Relaxed surfaces of MnSiN2 (Pna21)

Miller indices refer to the conventional cell with roughly a = 5.3 Å, b = 6.5 Å, c = 5.1 Å. A slab's termination, or an adsorbate's site, needn't be the most stable one. Unless it was free, the lattice is the bulk crystal's, which may come from another functional.

A (110) slab (12 Mn, 24 N and 12 Si atoms, net moment 0.5 μB), relaxed in r2SCAN with the first 16 atoms held:
48
Lattice="5.0743 0 0 0 8.3029 0 0 0 25.8435" pbc="T T F"
Mn 0.01 2.928 11.203
N 2.106 2.877 11.474
Si 2.561 1.195 11.624
N 4.294 1.093 11.829
N 1.756 5.582 12.245
Si 0.024 5.804 12.187
Si 2.561 4.097 12.639
N 4.294 4.318 12.581
N 1.756 0.505 12.997
Si 0.024 0.402 13.202
N 4.643 7.023 13.352
Mn 2.548 6.973 13.623
Mn 0.01 3.33 14.249
N 2.106 3.605 14.255
N 4.643 1.292 14.634
Mn 2.548 1.568 14.64
Mn 0.063 7.98 7.198
N 2.064 7.948 7.372
N 4.28 6.219 7.765
Si 2.653 6.485 7.899
N 1.731 2.358 8.22
N 4.254 1.07 8.368
Si 2.535 0.893 8.508
Si 0.165 2.386 8.803
N 1.733 5.522 8.904
Si 0.001 5.478 9.107
N 4.553 3.857 9.279
Mn 2.53 3.713 9.583
Mn 0.027 0.069 10.223
N 2.149 0.31 10.152
N 4.659 6.351 10.563
Mn 2.562 6.609 10.673
Mn 0.017 6.278 15.308
N 2.127 6.219 15.483
Si 2.576 4.536 15.671
N 4.312 4.425 15.818
N 1.751 0.611 16.319
Si 0.011 0.853 16.31
Si 2.535 7.41 16.748
N 4.285 7.66 16.711
N 1.765 3.862 17.069
Si 0.002 3.764 17.282
N 4.623 2.103 17.381
Mn 2.609 2.054 17.529
Mn 0.048 6.56 18.275
N 1.966 6.837 18.253
N 4.56 4.742 18.598
Mn 2.631 5.04 18.613

A (100) slab (8 Mn, 16 N and 8 Si atoms), relaxed in r2SCAN:
32
Lattice="5.0743 0 0 0 6.445 0 0 0 23.2954" pbc="T T F"
N 4.573 2.239 7.196
Mn 2.655 2.46 7.333
N 4.291 5.827 7.501
Si 2.673 5.726 7.765
N 1.74 0.656 7.928
Si 5.055 0.855 8.015
Mn 0.002 3.958 7.981
N 2.06 4.246 8.318
N 4.657 0.972 9.767
Mn 2.562 0.818 10.009
Si 2.561 3.996 10.009
N 4.281 3.795 10.07
N 1.744 2.603 10.61
Si 0.008 2.392 10.683
Mn 0.004 5.613 10.716
N 2.098 5.411 10.923
N 4.635 2.188 12.373
Mn 2.542 2.39 12.579
Si 2.545 5.614 12.612
N 4.281 5.825 12.685
N 1.744 0.573 13.225
Si 0.024 0.774 13.286
Mn 0.025 4.041 13.287
N 2.12 4.194 13.528
N 4.598 1.024 14.978
Mn 2.539 0.736 15.314
Si 2.518 4.078 15.28
N 4.277 3.878 15.367
Si 0.136 2.503 15.531
N 1.754 2.604 15.794
Mn 0.118 5.683 15.963
N 2.036 5.461 16.1

A (320) slab (28 Mn, 56 N and 28 Si atoms, net moment 0.4 μB), relaxed in r2SCAN with the first 48 atoms held:
112
Lattice="5.0743 0 0 0 21.9874 0 0 0 26.6128" pbc="T T F"
N 4.643 11.27 11.543
N 1.756 13.089 11.524
Mn 0.01 1.975 11.743
N 4.643 5.401 11.744
Mn 0.01 7.474 11.742
Si 0.024 12.951 11.706
N 1.756 18.218 11.723
Si 0.024 18.447 11.707
Si 2.561 0.194 11.836
Mn 2.548 5.67 11.801
N 2.106 7.744 11.799
Mn 2.548 11.17 11.799
Si 2.561 16.685 11.836
N 4.294 16.914 11.819
N 4.294 0.056 12.019
N 2.106 1.875 12
N 4.643 19.43 13.077
N 1.756 21.249 13.058
Si 0.024 4.619 13.241
Si 0.024 21.11 13.241
N 1.756 4.391 13.257
Mn 0.01 10.134 13.277
N 4.643 13.561 13.278
Mn 2.548 13.83 13.335
Mn 0.01 15.634 13.276
N 2.106 15.904 13.333
Mn 2.548 19.33 13.334
Si 2.561 2.858 13.37
N 4.294 3.086 13.354
Si 2.561 8.354 13.371
N 2.106 10.035 13.534
N 4.294 8.215 13.553
N 4.643 5.602 14.611
N 1.756 7.422 14.593
Mn 0.01 1.807 14.81
Si 0.024 7.283 14.775
N 1.756 12.551 14.792
Si 0.024 12.779 14.775
Mn 0.01 18.294 14.812
N 4.643 21.721 14.813
Mn 2.548 0.003 14.87
N 2.106 2.076 14.867
Mn 2.548 5.503 14.868
Si 2.561 11.018 14.905
N 4.294 11.246 14.888
Si 2.561 16.514 14.905
N 4.294 16.375 15.087
N 2.106 18.195 15.069
Mn 0.074 21.383 7.247
N 4.302 19.547 7.429
N 2.079 21.338 7.4
Si 2.678 19.797 7.618
N 1.759 18.638 8.402
N 4.602 16.893 8.526
N 4.263 0.603 8.617
Si 0.004 18.505 8.599
Si 2.543 0.404 8.716
N 1.732 1.899 8.694
Mn 0.072 7.576 8.718
Mn 2.681 16.803 8.728
N 2.067 7.568 8.907
N 4.27 5.79 8.958
Si 2.636 6.008 9.096
Si 0.172 1.811 9.304
N 1.715 4.901 9.936
N 4.538 3.197 9.995
Si 5.059 4.804 10.143
Mn 0.012 15.812 10.084
N 4.258 8.774 10.161
N 1.76 10.076 10.185
N 4.678 19.236 10.192
Mn 0.024 21.261 10.25
N 2.148 21.551 10.242
Mn 2.521 2.986 10.268
Si 2.523 8.554 10.259
Mn 2.578 19.499 10.34
N 2.088 15.696 10.437
Si 0.157 10.081 10.539
N 4.313 13.865 10.478
Si 2.708 14.156 10.669
N 4.622 13.77 16.092
N 1.755 15.563 16.128
N 4.595 7.897 16.35
Mn 0.127 9.978 16.317
N 2.06 10.215 16.318
Mn 2.618 13.732 16.3
N 1.756 20.709 16.334
Si 2.571 2.701 16.442
Mn 0.028 4.402 16.351
Si 0.002 15.428 16.363
Si 0.014 20.943 16.37
Mn 2.523 8.322 16.526
Si 2.536 19.146 16.503
N 4.292 19.391 16.48
N 4.309 2.558 16.572
N 2.132 4.399 16.57
Si 0.115 6.849 17.555
N 1.764 1.775 17.674
N 4.622 21.966 17.659
N 1.738 6.882 17.811
N 4.597 16.125 17.849
Mn 0.051 17.992 17.811
Mn 2.61 21.9 17.799
Si 0.01 1.622 17.89
Mn 2.651 16.463 17.895
N 1.962 18.302 17.87
Si 2.496 5.333 18.06
N 4.251 5.581 18.089
N 4.585 2.319 19.368
Mn 2.649 2.64 19.434
Mn 0.053 4.158 19.44
N 1.953 4.473 19.411

A (210) slab (20 Mn, 40 N and 20 Si atoms, net moment 1 μB), relaxed in r2SCAN with the first 27 atoms held:
80
Lattice="5.0743 0 0 0 13.9123 0 0 0 25.864" pbc="T T F"
Mn 0.01 6.84 10.88
N 2.106 7.101 10.967
N 4.643 10.634 11.101
Mn 2.548 10.507 11.345
N 1.756 12.444 11.283
Si 0.024 12.286 11.449
Si 2.561 2.072 11.99
N 4.294 2.301 11.999
N 1.756 3.608 12.047
Si 0.024 3.837 12.056
Si 2.561 7.534 12.596
Mn 0.01 9.314 12.7
N 4.294 7.377 12.762
N 2.106 9.187 12.945
N 4.643 12.72 13.079
Mn 2.548 12.981 13.165
Mn 0.01 0.868 13.305
N 2.106 1.13 13.392
N 4.643 4.662 13.526
N 1.756 6.473 13.708
Mn 2.548 4.535 13.77
Si 0.024 6.315 13.874
Si 2.561 10.013 14.415
N 4.294 10.242 14.424
N 1.756 11.549 14.472
Si 0.024 11.778 14.481
Si 2.561 1.563 15.021
Si 2.55 0.09 7.135
N 4.249 0.277 7.124
N 1.749 1.618 7.229
Si 0.124 1.556 7.524
N 4.291 5.439 7.928
Mn 0.048 7.332 7.967
Si 2.667 5.675 8.142
N 2.072 7.226 8.107
N 4.546 10.776 8.253
Mn 2.621 11.046 8.339
Mn 0.033 12.673 8.328
N 2.092 13.043 8.548
N 4.619 2.691 8.655
N 1.747 4.457 8.821
Mn 2.546 2.531 8.896
Si 0.014 4.33 8.985
Si 2.551 8.095 9.555
N 4.286 8.28 9.579
N 1.745 9.611 9.583
Si 5.069 9.866 9.578
Si 2.57 13.492 10.172
Mn 0.015 1.331 10.337
N 4.299 13.345 10.326
N 2.11 1.246 10.513
N 4.652 4.767 10.63
Mn 2.557 5.036 10.818
N 4.3 1.412 15.141
Mn 0.005 3.341 15.15
N 2.119 3.237 15.328
N 4.638 6.714 15.517
Mn 2.531 6.985 15.607
Mn 0.017 8.809 15.666
N 2.132 9.034 15.812
N 4.624 12.622 15.936
N 1.754 0.507 16.133
Si 0.011 0.367 16.317
Mn 2.542 12.489 16.278
Si 2.509 3.966 16.895
N 4.263 4.223 16.947
N 1.727 5.54 16.936
Si 5.067 5.754 16.952
Si 2.499 9.626 17.469
Mn 0.051 11.429 17.541
N 4.26 9.505 17.682
N 1.967 11.211 17.674
N 4.586 0.808 17.895
Mn 2.624 1.115 17.979
Mn 0.031 2.67 18.09
N 1.943 2.96 18.152
N 4.581 6.692 18.346
Si 0.102 8.254 18.321
Mn 2.564 6.609 18.478
N 1.73 8.461 18.521

A (110) slab (24 Mn, 48 N and 24 Si atoms), relaxed in r2SCAN:
96
Lattice="5.0743 0 0 0 16.6058 0 0 0 26.8614" pbc="T T F"
N 1.997 0.242 7.187
Mn 0.097 16.415 7.17
N 4.53 14.597 7.546
Mn 2.599 14.995 7.476
Mn 0.086 2.745 8.215
Mn 0.04 11.305 8.25
N 2.078 2.832 8.432
N 2.064 11.196 8.428
Si 2.514 1.145 8.518
N 4.262 1.042 8.777
N 4.297 9.444 8.787
Si 2.672 9.736 8.916
Si 5.056 14.151 9.079
N 1.775 5.572 9.229
N 1.724 13.911 9.171
N 4.285 4.28 9.428
Si 2.54 4.042 9.51
Si 0.161 5.645 9.531
N 4.271 12.628 9.549
Si 2.536 12.47 9.554
N 1.759 8.76 9.932
N 1.74 0.516 10.002
Si 0.024 8.709 10.118
Si 0.009 0.377 10.16
N 4.63 7.029 10.291
N 4.634 15.31 10.361
Mn 2.561 6.94 10.563
Mn 2.529 15.294 10.554
Mn 0.033 3.281 11.225
N 2.13 3.616 11.192
Mn 0.007 11.675 11.197
N 2.102 11.909 11.198
N 4.624 1.304 11.593
Mn 2.535 1.554 11.584
N 4.659 9.578 11.573
Mn 2.561 9.916 11.655
Mn 0.006 14.541 12.229
Mn 0.025 6.212 12.273
N 2.113 6.186 12.498
N 2.102 14.473 12.498
Si 2.565 4.484 12.63
Si 2.562 12.811 12.632
N 4.303 4.405 12.843
N 4.291 12.678 12.853
Si 0.011 0.8 13.206
Si 0.036 9.108 13.196
N 1.741 0.576 13.263
N 1.772 8.884 13.266
N 4.309 7.616 13.596
N 4.278 15.925 13.599
Si 2.574 7.393 13.666
Si 2.549 15.7 13.656
N 1.754 3.823 14.009
N 1.766 12.096 14.019
Si 0.024 3.689 14.23
Si 0.028 12.017 14.232
N 4.639 2.028 14.364
N 4.65 10.315 14.363
Mn 2.543 1.96 14.632
Mn 2.562 10.288 14.589
Mn 0.024 6.585 15.207
N 2.122 6.923 15.288
Mn 5.072 14.946 15.278
N 2.087 15.197 15.269
Mn 2.57 13.22 15.637
N 4.639 4.592 15.664
Mn 2.544 4.826 15.665
N 4.667 12.885 15.67
Mn 5.066 1.207 16.307
Mn 0.023 9.561 16.299
N 2.097 1.191 16.501
N 2.093 9.472 16.571
Si 2.561 7.792 16.743
Si 2.546 16.124 16.702
N 4.296 7.741 16.93
N 4.277 15.985 16.86
N 1.733 3.872 17.313
Si 5.073 4.031 17.308
Si 2.698 10.855 17.331
N 1.747 12.221 17.434
Si 0.002 12.459 17.351
N 4.312 10.929 17.633
N 4.261 2.589 17.69
Si 2.519 2.35 17.783
Si 0.134 6.765 17.946
N 1.759 7.057 18.075
N 1.725 15.459 18.084
Si 5.05 15.356 18.343
N 4.601 5.304 18.434
N 4.615 13.669 18.429
Mn 2.577 5.196 18.611
Mn 2.622 13.756 18.647
N 1.993 1.904 19.315
Mn 0.062 1.505 19.385
Mn 2.634 0.086 19.692
N 4.534 16.259 19.674

A (210) slab (40 Mn, 80 N and 40 Si atoms), relaxed in r2SCAN:
160
Lattice="5.0743 0 0 0 27.8246 0 0 0 26.4706" pbc="T T F"
Si 2.552 0.099 7.08
N 4.251 0.296 7.09
N 1.751 1.628 7.184
Si 0.125 1.579 7.478
N 4.29 5.494 7.897
Mn 0.047 7.381 7.981
N 4.278 19.244 7.952
Mn 0.038 21.097 7.988
Si 2.667 5.732 8.121
N 2.071 7.285 8.106
N 2.057 21.015 8.125
Si 2.65 19.452 8.155
N 4.52 24.697 8.259
Mn 2.602 24.936 8.32
Mn 0.03 26.586 8.284
N 4.493 10.921 8.372
Mn 2.579 11.222 8.418
N 2.098 26.941 8.481
N 4.624 2.728 8.6
Mn 0.102 12.771 8.564
N 2.068 13.076 8.647
Mn 2.547 2.561 8.837
N 1.748 4.5 8.778
N 4.508 16.504 8.83
N 1.733 18.204 8.8
Si 0.013 4.369 8.941
Mn 2.594 16.285 8.964
Si 5.047 18.091 9.016
Si 2.543 8.167 9.549
Si 2.547 21.953 9.517
N 4.28 22.165 9.533
N 1.743 23.484 9.522
Si 5.064 23.739 9.548
N 4.28 8.35 9.575
N 1.736 9.683 9.589
Si 5.057 9.934 9.637
Si 2.573 27.387 10.109
Si 2.556 13.486 10.232
Mn 0.021 15.257 10.247
Mn 0.016 1.318 10.268
N 4.302 27.239 10.272
N 2.113 1.234 10.432
N 4.294 13.34 10.429
N 4.65 4.807 10.587
N 2.095 15.136 10.6
N 4.68 18.695 10.667
Mn 2.552 5.084 10.786
Mn 2.568 18.93 10.821
Mn 5.071 6.893 10.876
Mn 0.009 20.743 10.875
N 2.099 7.171 10.957
N 2.111 21.016 10.956
N 4.663 24.503 11.095
N 4.66 10.626 11.215
N 1.765 26.333 11.22
Mn 2.553 24.391 11.3
Mn 2.55 10.537 11.395
N 1.765 12.45 11.419
Si 0.029 26.169 11.385
Si 0.028 12.296 11.545
Si 2.562 2.059 11.906
N 4.291 2.312 11.911
N 1.758 3.61 11.965
Si 0.025 3.838 11.989
Si 2.583 15.976 12.044
N 4.311 16.204 12.045
N 1.776 17.518 12.079
Si 0.037 17.737 12.072
Si 2.558 7.56 12.607
Si 2.57 21.451 12.59
Mn 0.028 23.22 12.67
N 4.292 7.381 12.77
Mn 0.014 9.328 12.758
N 4.304 21.282 12.758
N 2.12 23.101 12.925
N 2.11 9.196 13.006
N 4.655 26.623 13.014
Mn 2.562 26.88 13.107
Mn 0.012 0.846 13.213
N 4.636 12.725 13.175
N 2.099 1.126 13.294
Mn 2.549 13.005 13.255
Mn 0.025 14.795 13.362
N 4.647 4.654 13.463
N 2.118 15.052 13.455
N 4.657 18.574 13.544
Mn 2.551 4.523 13.711
N 1.755 6.47 13.699
N 1.767 20.394 13.711
Mn 2.565 18.456 13.798
Si 0.021 6.291 13.862
Si 0.033 20.225 13.879
Si 2.574 23.939 14.396
N 4.313 24.158 14.39
N 1.773 25.472 14.424
Si 0.046 25.7 14.425
Si 2.562 10.013 14.48
N 4.295 10.241 14.504
N 1.754 11.539 14.558
Si 0.024 11.792 14.563
Si 2.565 1.555 14.923
N 4.302 1.401 15.049
Mn 0.013 3.314 15.074
Si 2.567 15.507 15.084
N 4.302 15.343 15.249
Mn 0.016 17.285 15.168
N 2.123 3.224 15.253
N 2.125 17.172 15.373
N 4.637 6.68 15.512
N 4.648 20.659 15.513
Mn 2.534 6.958 15.593
Mn 2.546 20.932 15.593
Mn 0.031 22.745 15.648
Mn 0.015 8.766 15.683
N 2.143 22.98 15.801
N 2.113 9.044 15.882
N 4.632 26.54 15.869
N 1.757 0.511 16.039
N 4.651 12.617 16.037
Si 0.019 0.365 16.236
Mn 2.553 12.532 16.201
N 1.765 14.437 16.197
Mn 2.558 26.419 16.221
Si 0.036 14.288 16.36
Si 2.52 3.917 16.832
N 4.273 4.168 16.88
N 1.743 5.501 16.894
Si 0.005 5.684 16.92
Si 2.527 17.937 16.921
N 4.28 18.191 16.946
N 1.743 19.51 16.936
Si 0.01 19.722 16.952
Si 2.55 9.482 17.528
Si 2.51 23.584 17.453
Mn 0.057 25.391 17.505
Mn 0.01 11.29 17.632
N 1.971 25.172 17.639
N 4.285 9.351 17.691
N 4.27 23.471 17.669
N 4.605 0.775 17.822
Mn 2.639 1.08 17.905
N 2.087 11.123 17.869
N 4.635 14.735 17.988
Mn 0.042 2.629 18.051
N 1.956 2.93 18.096
Mn 0.065 16.739 18.149
Mn 2.567 15.089 18.185
N 1.983 16.979 18.21
Si 0.129 8.119 18.348
N 4.594 20.661 18.344
Si 0.113 22.223 18.314
N 4.608 6.566 18.363
Mn 2.584 6.47 18.488
Mn 2.575 20.578 18.481
N 1.741 22.432 18.517
N 1.752 8.357 18.572
Si 2.662 12.272 18.991
N 4.288 12.223 19.285
N 1.713 13.555 19.379
Si 0.014 13.753 19.389
